Relaxed surfaces of AgNaMoO4 (Imma)

Miller indices refer to the conventional cell with roughly a = 6.5 Å, b = 6.5 Å, c = 9.2 Å. A slab's termination, or an adsorbate's site, needn't be the most stable one. Unless it was free, the lattice is the bulk crystal's, which may come from another functional.

A (100) slab (8 Ag, 8 Mo, 8 Na and 32 O atoms), relaxed in r2SCAN:
56
Lattice="6.3001 0 0 0 9.1244 0 0 0 28.3126" pbc="T T F"
Na 4.725 2.866 7.488
O 1.575 3.993 7.506
O 4.725 5.044 7.595
O 0.045 2.111 8.955
O 3.105 2.111 8.955
Mo 1.575 3.107 8.961
Mo 4.725 5.909 9.096
Ag 3.153 9.078 9.136
Ag 6.297 9.078 9.136
O 3.269 6.94 9.191
O 6.182 6.94 9.191
O 1.575 4.231 10.324
O 4.725 4.711 10.421
Na 1.575 6.796 10.746
Na 4.725 2.259 10.775
O 1.575 0.157 11.083
O 4.725 9.012 11.14
Ag 0.004 4.562 12.37
Ag 3.146 4.562 12.37
Mo 1.575 1.196 12.507
O 0.112 2.219 12.472
O 3.038 2.219 12.472
O 3.266 6.905 12.481
O 6.184 6.905 12.481
Mo 4.725 7.933 12.532
O 1.575 0.178 13.952
O 4.725 8.928 13.998
Na 4.725 2.283 14.157
Na 1.575 6.845 14.155
O 1.575 4.366 14.315
O 4.725 4.74 14.361
O 0.116 2.343 15.831
O 3.034 2.343 15.831
Mo 1.575 3.371 15.78
Mo 4.725 5.758 15.806
O 3.262 6.781 15.841
O 6.188 6.781 15.841
Ag 3.154 0 15.942
Ag 6.296 0 15.942
O 1.575 4.45 17.172
O 4.725 4.719 17.23
Na 1.575 6.822 17.538
Na 4.725 2.233 17.567
O 1.575 0.149 17.891
O 4.725 8.794 17.988
O 0.119 2.378 19.122
O 3.031 2.378 19.122
Mo 1.575 1.347 19.216
Ag 0.003 4.516 19.176
Ag 3.147 4.516 19.176
O 3.195 6.673 19.358
O 6.255 6.673 19.358
Mo 4.725 7.67 19.351
O 1.575 0.482 20.717
Na 1.575 7.428 20.825
O 4.725 8.555 20.807

A (301) slab (10 Ag, 10 Mo, 10 Na and 40 O atoms), relaxed in r2SCAN with the first 35 atoms held:
70
Lattice="6.3001 0 0 -3.15 14.0962 0 0 0 28.4689" pbc="T T F"
O 4.725 5.031 11.708
O 1.575 4.753 11.777
Na 4.725 2.618 12.051
Ag 0 9.667 12.051
Ag 3.15 9.667 12.051
O 1.575 0.484 12.325
O 4.725 0.206 12.394
O -0.118 7.37 12.617
O 3.268 7.37 12.617
Mo 4.725 6.374 12.863
Na -1.575 12.285 13.143
Mo 1.575 4.1 13.423
O 0.118 3.104 13.668
O 3.032 3.104 13.668
O 1.575 10.268 13.892
O -1.575 9.99 13.96
Ag 0 0.807 14.234
Ag 3.15 0.807 14.234
Na 1.575 7.855 14.234
O 4.725 5.721 14.509
O 1.575 5.443 14.577
O 0.118 12.606 14.801
O 3.032 12.606 14.801
Mo 1.575 11.611 15.046
Na 4.725 3.426 15.326
Mo -1.575 9.337 15.606
O -0.118 8.341 15.852
O 3.268 8.341 15.852
O 4.725 1.13 16.144
O 1.575 1.408 16.075
Ag 0 6.044 16.418
Ag 3.15 6.044 16.418
Na -1.575 13.092 16.418
O 1.575 10.958 16.692
O -1.575 10.68 16.761
O -1.575 8.155 7.573
Mo -1.575 7.591 9.174
O -0.123 6.567 9.455
O 3.273 6.567 9.455
O -1.575 14.085 9.545
O 1.575 13.41 9.681
Ag -0.018 4.397 9.794
Ag 3.168 4.397 9.794
Na -1.575 11.815 9.813
O -1.575 9.045 10.277
O 0.143 2.322 10.485
O 3.007 2.322 10.485
Mo 1.575 1.273 10.699
Na 1.575 6.892 10.93
Mo 1.575 12.881 11.292
O 0.093 11.865 11.535
O 3.057 11.865 11.535
O 0.097 3.815 16.967
O 3.053 3.815 16.967
Mo 1.575 2.818 17.167
Na 1.575 8.757 17.457
Mo 4.725 0.394 17.763
O 0.11 13.467 18.097
O 3.04 13.467 18.097
O 4.725 6.549 18.3
Ag 0.009 11.227 18.526
Ag 3.141 11.227 18.526
Na 4.725 4.074 18.591
O 1.575 2.254 18.812
O 4.725 1.696 18.899
O -0.123 9.069 18.995
O 3.273 9.069 18.995
Mo -1.575 8.059 19.317
Na 1.575 0.179 19.427
O -1.575 7.582 20.952
